Relaxed structures: Pca21 ZrO2(100) on Fd-3m C(100)

1 cell of ZrO2(100) on 4 of C(100), with [010] along [011]; the film is strained by −0.6% and −1.0% in the plane and +0.8% along its normal. The learned potential PET-MAD placed the film on the substrate, for up to three pairs of terminations. DFT then relaxed up to 6 Å on each side of the interface, with the rest of the substrate held and the rest of the film rigid, and the same atoms of each slab alone.

The interface (64 C, 8 H, 28 O and 14 Zr atoms), relaxed in r2SCAN+rVV10:
114
Lattice="5.0329 0 0 0 5.0329 0 0 0 48" pbc="T T F"
H 2.271 1.26 7.317
H 4.787 1.26 7.317
H 2.271 3.776 7.317
H 4.787 3.776 7.317
H 1.155 1.256 8.082
H 3.671 1.256 8.082
H 1.155 3.772 8.082
H 3.671 3.772 8.082
C 0.148 1.259 8.334
C 2.665 1.259 8.334
C 0.148 3.776 8.334
C 2.665 3.776 8.334
C 2.511 0.001 9.169
C 5.028 0.001 9.169
C 2.511 2.517 9.169
C 5.028 2.517 9.169
C 1.256 0 10.068
C 3.773 0 10.068
C 1.256 2.517 10.068
C 3.773 2.517 10.068
C 1.259 1.258 10.951
C 3.775 1.258 10.951
C 1.259 3.775 10.951
C 3.775 3.775 10.951
C 0 1.258 11.839
C 2.516 1.258 11.839
C 0 3.774 11.839
C 2.516 3.774 11.839
C 0 0 12.725
C 2.517 0 12.725
C 0 2.517 12.725
C 2.517 2.517 12.725
C 1.258 0 13.615
C 3.775 0 13.615
C 1.258 2.517 13.615
C 3.775 2.517 13.615
C 1.258 1.258 14.505
C 3.775 1.258 14.505
C 1.258 3.775 14.505
C 3.775 3.775 14.505
C 0 1.258 15.394
C 2.517 1.258 15.394
C 0 3.775 15.394
C 2.517 3.775 15.394
C 0 0 16.284
C 2.517 0 16.284
C 0 2.517 16.284
C 2.517 2.517 16.284
C 1.258 0 17.174
C 3.775 0 17.174
C 1.258 2.517 17.174
C 3.775 2.517 17.174
C 1.268 1.259 18.064
C 3.765 1.257 18.062
C 1.27 3.774 18.064
C 3.769 3.777 18.062
C 5.031 1.259 18.904
C 0.001 3.775 18.905
C 2.517 1.258 19.006
C 2.523 3.772 19.004
C 0.009 0.001 19.757
C 5.026 2.517 19.753
C 2.517 2.515 19.933
C 2.524 5.029 19.933
C 3.874 0.005 20.739
C 1.165 2.526 20.718
C 3.856 2.502 20.767
C 1.183 5.026 20.757
C 0.828 1.274 21.524
C 4.244 3.779 21.531
C 4.204 1.243 21.612
C 0.832 3.761 21.583
O 1.463 1.419 22.789
O 3.814 3.85 22.919
Zr 3.173 0.711 23.675
Zr 0.702 3.208 23.837
O 4.609 1.67 24.6
O 1.935 4.484 24.889
O 2.017 1.995 25.174
O 4.534 4.192 25.474
Zr 0.679 0.759 26.205
Zr 3.037 3.261 26.497
O 4.032 1.495 27.109
O 1.659 4.502 27.551
O 1.656 1.997 27.795
O 4.015 3.959 28.304
Zr 3.031 0.759 28.84
Zr 0.69 3.275 29.169
O 4.738 1.439 29.705
O 2.058 4.522 30.237
O 2.058 2.007 30.429
O 4.738 3.957 30.96
Zr 0.689 0.759 31.495
Zr 3.031 3.276 31.827
O 4.017 1.443 32.362
O 1.666 4.533 32.894
O 1.664 2.017 33.085
O 4.015 3.959 33.616
Zr 3.031 0.759 34.152
Zr 0.69 3.275 34.481
O 4.738 1.439 35.017
O 2.052 4.518 35.497
O 2.044 2.003 35.811
O 4.709 4.01 36.24
Zr 0.68 0.732 36.831
Zr 3.06 3.267 37.128
O 4.131 1.583 37.748
O 1.74 4.514 38.087
O 1.753 2.002 38.61
O 4.158 4.175 38.877
Zr 3.078 0.694 39.577
Zr 0.647 3.269 39.743
O 4.406 1.861 40.519
O 1.837 4.54 40.7

The slab of Fd-3m C(100) alone (64 C and 8 H atoms), relaxed in r2SCAN+rVV10:
72
Lattice="5.0329 0 0 0 5.0329 0 0 0 28" pbc="T T F"
H 2.271 1.26 6.945
H 4.787 1.26 6.945
H 2.271 3.776 6.945
H 4.787 3.776 6.945
H 1.155 1.256 7.71
H 3.671 1.256 7.71
H 1.155 3.772 7.71
H 3.671 3.772 7.71
C 0.148 1.259 7.962
C 2.665 1.259 7.962
C 0.148 3.776 7.962
C 2.665 3.776 7.962
C 2.511 0.001 8.797
C 5.028 0.001 8.797
C 2.511 2.517 8.797
C 5.028 2.517 8.797
C 1.256 0 9.696
C 3.773 0 9.696
C 1.256 2.517 9.696
C 3.773 2.517 9.696
C 1.259 1.258 10.579
C 3.775 1.258 10.579
C 1.259 3.775 10.579
C 3.775 3.775 10.579
C 0 1.258 11.467
C 2.516 1.258 11.467
C 0 3.774 11.467
C 2.516 3.774 11.467
C 0 0 12.353
C 2.517 0 12.353
C 0 2.517 12.353
C 2.517 2.517 12.353
C 1.258 0 13.243
C 3.775 0 13.243
C 1.258 2.517 13.243
C 3.775 2.517 13.243
C 1.258 1.258 14.132
C 3.775 1.258 14.132
C 1.258 3.775 14.132
C 3.775 3.775 14.132
C 0 1.258 15.022
C 2.517 1.258 15.022
C 0 3.775 15.022
C 2.517 3.775 15.022
C 0 0 15.912
C 2.517 0 15.912
C 0 2.517 15.912
C 2.517 2.517 15.912
C 1.258 0 16.801
C 3.775 0 16.801
C 1.258 2.517 16.801
C 3.775 2.517 16.801
C 1.268 1.259 17.692
C 3.758 1.258 17.693
C 1.272 3.774 17.688
C 3.759 3.775 17.691
C 5.029 1.258 18.513
C 0 3.774 18.511
C 2.513 1.255 18.658
C 2.514 3.772 18.658
C 5.032 2.516 19.345
C 5.03 5.032 19.345
C 2.513 2.514 19.605
C 2.513 5.03 19.603
C 1.161 2.516 20.408
C 3.866 2.514 20.407
C 1.163 5.031 20.407
C 3.863 5.03 20.407
C 0.681 1.256 21.082
C 4.339 1.255 21.085
C 0.685 3.774 21.086
C 4.343 3.773 21.084

The strained slab of Pca21 ZrO2(100) alone (28 O and 14 Zr atoms), relaxed in r2SCAN+rVV10:
42
Lattice="5.0329 0 0 0 5.0329 0 0 0 32" pbc="T T F"
O 1.863 2.019 6.964
O 4.323 4.363 7.152
Zr 3.052 0.746 7.911
Zr 0.622 3.199 8.08
O 4.568 1.652 8.784
O 1.941 4.514 9.044
O 1.954 1.989 9.575
O 4.601 4.085 9.917
Zr 0.634 0.74 10.531
Zr 3.018 3.238 10.828
O 4.018 1.482 11.418
O 1.656 4.51 11.846
O 1.643 1.989 12.161
O 3.991 3.946 12.644
Zr 3.006 0.746 13.18
Zr 0.666 3.262 13.509
O 4.714 1.426 14.044
O 2.033 4.51 14.576
O 2.034 1.994 14.768
O 4.713 3.943 15.299
Zr 0.665 0.746 15.834
Zr 3.007 3.263 16.166
O 3.992 1.43 16.702
O 1.641 4.52 17.233
O 1.64 2.004 17.424
O 3.991 3.946 17.956
Zr 3.006 0.746 18.491
Zr 0.666 3.262 18.82
O 4.714 1.426 19.356
O 2.028 4.505 19.837
O 2.02 1.99 20.15
O 4.685 3.997 20.58
Zr 0.655 0.719 21.171
Zr 3.036 3.254 21.468
O 4.107 1.571 22.088
O 1.716 4.501 22.426
O 1.729 1.989 22.949
O 4.134 4.162 23.216
Zr 3.054 0.681 23.916
Zr 0.623 3.256 24.083
O 4.381 1.848 24.859
O 1.812 4.527 25.04
